Relaxed structures from a DFT study of the Al-terminated θ-CuAl2(110) / about 10 Å of melt-quenched TaN / Al-terminated θ-CuAl2(110) junction

They can include metastable forms and reference structures, such as a clean host or a free molecule. Learned potentials proposed many of the starting structures, and made any amorphous part.

One of the parted halves (Al24Cu16), relaxed in r2SCAN with the first 28 atoms held:
40
Lattice="9.5987 0 0 -4.7994 8.4873 0 0 0 45" pbc="T T F"
Al 2.4 2.892 6.5
Al 7.199 2.892 6.5
Al 0 7.136 6.5
Al 4.799 7.136 6.5
Cu 1.2 0.77 7.27
Cu 3.6 0.77 7.27
Cu 5.999 0.77 7.27
Cu 8.399 0.77 7.27
Cu -1.2 5.014 7.27
Cu 1.2 5.014 7.27
Cu 3.6 5.014 7.27
Cu 5.999 5.014 7.27
Al 0 2.892 8.041
Al 4.799 2.892 8.041
Al -2.4 7.136 8.041
Al 2.4 7.136 8.041
Al 0 0 9.392
Al 4.799 0 9.392
Al 2.4 1.541 9.392
Al 7.199 1.541 9.392
Al -2.4 4.244 9.392
Al 2.4 4.244 9.392
Al 0 5.784 9.392
Al 4.799 5.784 9.392
Al 0 2.892 10.744
Al 4.799 2.892 10.744
Al -2.4 7.136 10.744
Al 2.4 7.136 10.744
Cu 1.2 0.77 11.49
Cu 3.599 0.769 11.498
Cu 5.999 0.77 11.491
Cu 8.399 0.77 11.498
Cu -1.199 5.015 11.49
Cu 1.199 5.015 11.498
Cu 3.6 5.014 11.489
Cu 6 5.014 11.498
Al 2.4 2.892 12.004
Al 7.199 2.892 12.004
Al 0 7.136 12.005
Al 4.8 7.136 12.003

One of the parted halves (Al56Cu32N34Ta34), relaxed in r2SCAN with the first 28 atoms held:
156
Lattice="9.5987 0 0 -4.7994 8.4873 0 0 0 45" pbc="T T F"
Al -1.421 3.327 34.002
Al 3.378 3.327 34.002
Al -3.821 7.57 34.002
Al 0.978 7.57 34.002
Al 3.378 0.435 35.353
Al 8.177 0.435 35.353
Al 0.978 1.975 35.353
Al 5.778 1.975 35.353
Al 0.978 4.678 35.353
Al 5.778 4.678 35.353
Al -1.421 6.219 35.353
Al 3.378 6.219 35.353
Al -1.421 3.327 36.705
Al 3.378 3.327 36.705
Al -3.821 7.57 36.705
Al 0.978 7.57 36.705
Cu -0.221 1.205 37.475
Cu 2.178 1.205 37.475
Cu 4.578 1.205 37.475
Cu 6.978 1.205 37.475
Cu -2.621 5.449 37.475
Cu -0.221 5.449 37.475
Cu 2.178 5.449 37.475
Cu 4.578 5.449 37.475
Al 0.978 3.327 38.245
Al 5.778 3.327 38.245
Al -1.421 7.57 38.245
Al 3.378 7.57 38.245
Al 4.667 1.359 13.477
Al -0.188 1.543 13.539
Al 4.533 4.055 13.504
Al -2.168 8.25 13.552
Al 2.235 8.349 13.597
Al -2.351 5.555 13.688
Al 2.269 5.66 13.734
Al -0.021 4.196 13.862
Al 7.045 2.686 14.603
Al 2.246 2.657 14.809
Al 4.524 6.827 15.067
Cu 1.053 0.408 15.249
Al -0.133 6.901 15.227
Cu 5.885 4.688 15.535
Cu 5.818 0.614 15.696
Cu 8.249 0.73 15.656
Cu 3.41 4.728 15.787
Cu -1.307 4.753 16.008
Cu 3.361 0.519 16.1
Al 4.621 2.659 16.081
Cu 1.12 4.906 16.249
Al -2.695 6.857 16.285
Al 2.283 7.158 16.449
Al 0.13 2.514 16.514
Ta 6.885 2.461 17.621
Ta 4.69 8.274 17.727
N -0.95 3.494 17.797
Ta 4.766 5.328 17.936
Ta 2.671 2.903 17.96
N 1.055 1.59 18.068
N -3.301 6.674 18.195
Ta 5.049 0.503 18.329
Ta -2.395 8.436 18.716
N 6.225 4.065 18.787
Ta -1.596 5.161 18.784
Ta 1.362 6.149 18.831
N 3.452 6.875 18.768
N -0.507 7.044 18.949
N 3.594 4.199 19.267
N 3.54 1.63 19.382
Ta -0.3 2.334 19.447
Ta 7.568 0.156 19.858
Ta 5.11 2.875 20.04
N -1.215 4.243 20.466
N 5.696 0.737 20.583
Ta 3.641 5.782 20.686
N -2.134 7.86 20.742
N 0.993 2.633 20.959
Ta 0.806 4.696 21.056
Ta -0.128 7.512 21.079
Ta 2.446 1.443 21.234
N 5.484 4.982 21.407
N 3.927 7.732 21.411
Ta -3.668 7.123 21.776
N 3.967 2.466 21.995
Ta -2.196 4.451 22.29
N 2.563 5.173 22.288
N -0.138 5.833 22.44
Ta -0.491 1.141 22.465
Ta 5.823 1.649 22.609
N 1.542 0.577 22.933
N -0.586 3.121 23.146
Ta 4.284 4.142 23.209
N -0.146 8.471 23.216
Ta 3.222 7.038 23.331
N 7.355 0.51 23.361
N -2.82 6.238 23.398
N 6.241 3.368 23.739
Ta 1.132 4.611 23.929
Ta 3.2 1.428 24.077
Ta -0.984 6.792 24.06
N 2.713 3.39 24.263
N 4.432 5.895 24.485
Ta -3.716 7.778 24.659
N 1.758 6.36 24.784
Ta -1.376 2.985 24.98
Ta 1.289 8.408 25.036
Ta 6.171 4.966 25.233
N 1.891 0.982 25.689
N 4.584 1.377 25.651
N 0.42 3.834 25.732
N 7.124 1.505 25.771
N -2.208 6.667 25.896
Ta 3.35 6.149 26.234
N 4.65 4.242 26.517
Ta -0.691 5.382 26.478
N 4.835 7.456 26.586
N -2.221 4.008 26.743
Ta -1.342 8.463 26.651
Ta 1.008 2.274 26.84
Ta 8.377 0.54 26.939
Ta 5.72 2.534 26.881
Al 1.113 7.601 27.895
Al 3.409 3.549 27.979
Al -3.86 7.6 28.278
Al -1.452 3.327 28.411
Cu 2.174 5.498 28.746
Cu 4.585 1.251 28.914
Cu 2.229 1.213 28.966
Cu -0.198 5.461 29.047
Cu 6.972 1.26 29.075
Cu -2.616 5.534 29.119
Cu 4.566 5.515 29.095
Cu -0.16 1.267 29.179
Al 1.107 3.366 29.739
Al -1.326 7.625 29.655
Al 3.315 7.621 29.711
Al 5.694 3.35 29.816
Al 5.771 0.455 31.107
Al 3.393 1.948 31.112
Al -1.399 4.702 31.144
Al 3.343 4.693 31.09
Al 1.007 6.201 31.083
Al 1.02 0.453 31.174
Al 8.179 1.985 31.193
Al 5.76 6.243 31.166
Al -1.414 7.575 32.419
Al 3.371 7.567 32.414
Al 0.99 3.332 32.452
Al 5.772 3.328 32.474
Cu 2.188 1.211 33.246
Cu 4.583 1.203 33.234
Cu 4.569 5.445 33.234
Cu -2.617 5.453 33.236
Cu -0.218 5.464 33.237
Cu 2.176 5.455 33.218
Cu -0.219 1.205 33.266
Cu 6.976 1.192 33.251
